Relaxed crystal structures

Zr3Tc (Immm), relaxed in r2SCAN:
{"group": "Immm", "cell": {"a": 3.366, "b": 4.925, "c": 9.938}, "sites": [["Zr", "2a", 0, 0, 0], ["Zr", "4j", 0.5, 0, 0.2849], ["Tc", "2c", 0.5, 0.5, 0]]}

Zr3Au (Pm-3m), relaxed in r2SCAN:
{"group": "Pm-3m", "cell": {"a": 4.372}, "sites": [["Au", "1a", 0, 0, 0], ["Zr", "3c", 0, 0.5, 0.5]]}
